Relaxed structures from a DFT study of the aqueous cleavage of the Si-N bond of SiH(NH2)2-NHSiH3 (a cluster model of hydrogen-rich nitride or polysilazane) by H3PO4; 3 further explicit waters

They can include metastable forms and fragments. Learned potentials proposed many of the starting structures.

The reactants' complex (18 H, 3 N, 7 O, 1 P and 2 Si atoms, singlet), relaxed in B3LYP-D4 in a continuum of water:
31
pbc="F F F"
N -1.45 1.601 0.203
Si -1.783 0.381 -1.114
N -1.193 1.206 -2.508
N -0.878 -1.018 -0.829
Si -1.329 -2.522 -0.087
O 2.055 -0.26 -1.062
P 2.179 1.341 -0.922
O 1.525 1.803 -2.304
O 3.608 1.774 -0.907
O 1.306 1.795 0.232
O -1.667 0.096 2.575
O 1.041 0.18 2.425
O 2.505 -1.831 1.087
H -0.414 1.806 0.227
H -1.953 2.491 0.1
H -3.226 0.104 -1.018
H -1.589 2.132 -2.693
H -1.214 0.67 -3.379
H 0.129 -0.91 -1.013
H -0.565 -2.754 1.164
H -2.778 -2.458 0.216
H -1.063 -3.663 -0.999
H 2.286 -0.789 -0.252
H 0.546 1.597 -2.382
H 3.428 -1.978 1.347
H -1.932 0.495 3.417
H -1.684 1.197 1.14
H 1.496 -0.628 2.113
H 1.155 0.805 1.666
H -0.674 0.055 2.605
H 2.134 -2.718 0.95

The products' complex (18 H, 3 N, 7 O, 1 P and 2 Si atoms, singlet), relaxed in B3LYP-D4 in a continuum of water:
31
pbc="F F F"
N 1.946 -0.515 1.271
Si 1.32 -0.459 -0.571
N 0.694 -0.32 -2.461
N -1.385 3.282 1.003
Si 0.242 3.457 0.367
O -1.884 -1.605 0.315
P -1.691 -0.151 -0.056
O -0.121 0.169 -0.037
O -2.207 0.722 1.167
O -2.272 0.307 -1.357
O 1.526 -2.088 -0.698
O -0.192 -2.259 2.378
O -0.768 -3.28 -1.528
H 1.308 -1.112 1.829
H 1.959 0.415 1.703
H 2.399 0.481 -0.925
H 0.447 0.646 -2.698
H 1.431 -0.606 -3.114
H -1.497 3.62 1.963
H 0.719 4.866 0.388
H 0.239 2.98 -1.033
H 1.153 2.645 1.206
H 0.074 -3.183 2.258
H -2.105 3.744 0.439
H -1.918 1.702 1.107
H 0.798 -2.611 -1.12
H 2.891 -0.901 1.361
H -0.835 -2.083 1.646
H -1.282 -2.763 -0.856
H -0.13 -0.89 -2.681
H -0.858 -4.208 -1.266

An intermediate (18 H, 3 N, 7 O, 1 P and 2 Si atoms, singlet), relaxed in B3LYP-D4 in a continuum of water:
31
pbc="F F F"
N 0.496 1.828 -1.337
Si 1.239 0.154 -0.58
N 2.06 -1.419 0.281
N 0.277 -0.849 -1.592
Si -0.899 -0.549 -2.833
O -0.461 2.302 2.386
P -0.583 0.939 1.769
O 0.746 0.642 0.94
O -0.501 -0.131 2.956
O -1.777 0.675 0.892
O -2.41 -1.865 0.277
O -0.255 -2.534 1.776
O 1.13 3.825 0.739
H 0.829 2.613 -0.746
H -0.528 1.905 -1.323
H 2.583 0.634 -0.959
H 2.546 -2.041 -0.374
H 2.756 -1.12 0.971
H 0.393 -1.85 -1.43
H -2.02 0.295 -2.347
H -1.421 -1.861 -3.277
H -0.302 0.16 -3.996
H 1.359 -1.983 0.793
H 0.803 2.026 -2.295
H -1.069 -2.453 1.212
H -2.23 -0.906 0.478
H -3.25 -2.063 0.717
H -0.415 -1.069 2.621
H -0.361 -3.351 2.286
H 0.541 3.354 1.381
H 0.723 4.695 0.616

An intermediate (18 H, 3 N, 7 O, 1 P and 2 Si atoms, singlet), relaxed in B3LYP-D4 in a continuum of water:
31
pbc="F F F"
N 0.11 1.924 -1.58
Si 0.835 0.465 -0.505
N 0.605 -0.72 -2.101
N 1.498 -1.147 0.446
Si 1.602 -1.008 2.239
O -2.542 0.955 -1.469
P -2.279 0 -0.329
O -0.746 -0.025 0.005
O -2.781 -1.413 -0.502
O -2.933 0.561 1.028
O 0.968 1.458 0.926
O -1.293 2.438 1.987
O -0.58 -2.997 -0.591
H 0.239 2.818 -1.097
H -0.911 1.797 -1.73
H 2.224 0.768 -0.986
H -0.049 -0.353 -2.799
H 1.491 -0.876 -2.591
H -1.446 -2.509 -0.547
H 2.686 -0.072 2.586
H 0.29 -0.619 2.782
H 1.955 -2.362 2.732
H -0.793 -3.906 -0.843
H 2.42 -1.399 0.07
H -2.389 1.302 1.426
H -0.421 2.099 1.64
H 0.559 2.019 -2.496
H -1.214 2.409 2.952
H 0.879 -1.943 0.211
H 0.235 -1.645 -1.83
H 1.78 1.982 0.966

An intermediate (18 H, 3 N, 7 O, 1 P and 2 Si atoms, singlet), relaxed in B3LYP-D4 in a continuum of water:
31
pbc="F F F"
N -0.142 1.726 -2.721
Si -0.524 0.372 -1.262
N -0.48 1.684 -0.106
N -1.952 -0.139 -2.098
Si -3.028 -1.414 -1.642
O -0.305 -1.114 2.506
P -0.13 -1.655 1.129
O 1.367 -1.859 0.714
O -0.759 -3.12 1.092
O -0.854 -0.859 0.031
O 3.02 -0.133 1.564
O 2.237 2.177 0.375
O 1.733 -0.108 3.993
H 0.724 2.237 -2.526
H -0.006 1.263 -3.625
H 0.782 -0.227 -1.607
H 1.258 2.027 0.237
H -0.773 2.612 -0.41
H -2.211 0.347 -2.954
H -3.736 -1.178 -0.358
H -4.059 -1.494 -2.713
H -2.369 -2.743 -1.553
H -0.892 1.49 0.805
H -0.875 2.431 -2.859
H -0.85 -3.506 0.203
H 2.709 -0.061 2.499
H 2.047 -1.14 1.037
H 2.779 0.736 1.147
H 2.295 2.944 0.965
H 0.963 -0.511 3.518
H 2.029 -0.785 4.619

An intermediate (18 H, 3 N, 7 O, 1 P and 2 Si atoms, singlet), relaxed in B3LYP-D4 in a continuum of water:
31
pbc="F F F"
N 1.444 -0.103 0.669
Si 0.448 -0.453 -1.01
N -0.73 -0.965 -2.497
N 1.442 0.64 -1.991
Si 1.201 2.319 -2.232
O -0.47 2.112 1.513
P -1.552 1.422 0.514
O -0.688 0.845 -0.664
O -2.105 0.264 1.324
O -2.504 2.447 -0.005
O -0.749 -1.598 0.077
O 0.428 -2.737 2.166
O -0.825 -0.737 3.516
H 2.413 0.11 0.421
H 1.091 0.699 1.204
H 1.255 -1.699 -1.199
H -1.505 -1.57 -2.21
H -0.205 -1.471 -3.216
H -1.494 -0.947 4.184
H 2.333 2.832 -3.056
H -0.054 2.658 -2.959
H 1.181 3.116 -0.972
H -1.324 -0.326 2.765
H 2.269 0.233 -2.422
H -1.401 -1.042 0.599
H -0.295 -2.171 0.759
H 1.47 -0.904 1.307
H -0.039 -2.116 2.785
H 0.17 -3.631 2.438
H -1.141 -0.145 -2.951
H -0.067 2.916 1.144

An intermediate (18 H, 3 N, 7 O, 1 P and 2 Si atoms, singlet), relaxed in B3LYP-D4 in a continuum of water:
31
pbc="F F F"
N -2.417 1.051 -0.48
Si -0.45 0.657 -0.631
N -0.189 2.64 -0.936
N -0.764 -1.131 -0.378
Si -0.982 -2.126 -1.778
O 2.207 1.496 1.247
P 2.649 0.713 -0.062
O 1.353 0.466 -0.864
O 3.199 -0.7 0.401
O 3.73 1.431 -0.784
O -0.294 1.052 1.065
O 1.201 -2.186 1.189
O -0.461 -0.944 3.023
H -2.837 0.546 0.306
H -2.922 0.755 -1.321
H -0.619 0.585 -2.125
H -0.924 3.045 -1.523
H 0.69 2.796 -1.437
H 0.204 -1.501 2.56
H 0.244 -2.091 -2.613
H -1.221 -3.528 -1.344
H -2.128 -1.731 -2.646
H -0.003 -0.601 3.805
H -1.454 -1.336 0.35
H 2.48 -1.327 0.736
H -0.454 0.326 1.707
H -2.652 2.038 -0.332
H 1.271 -3.144 1.058
H 0.498 -1.856 0.534
H -0.147 3.2 -0.079
H 1.193 1.404 1.353

A reactant or product on its own (7 H, 2 N, 4 O, 1 P and 1 Si atoms, singlet), relaxed in B3LYP-D4 in a continuum of water:
15
pbc="F F F"
N -0.456 -2.008 -1.375
Si -0.337 -0.423 -0.86
N 1.38 0.246 -1.009
O -0.565 -0.304 0.756
P -0.218 0.825 1.879
O 0.973 1.592 1.392
O -0.205 0.142 3.2
O -1.471 1.83 1.758
H -0.015 -2.796 -0.903
H -0.822 -2.251 -2.294
H -1.161 0.485 -1.663
H 1.515 0.94 -0.235
H 1.569 0.712 -1.907
H 2.103 -0.478 -0.893
H -2.29 1.487 2.154
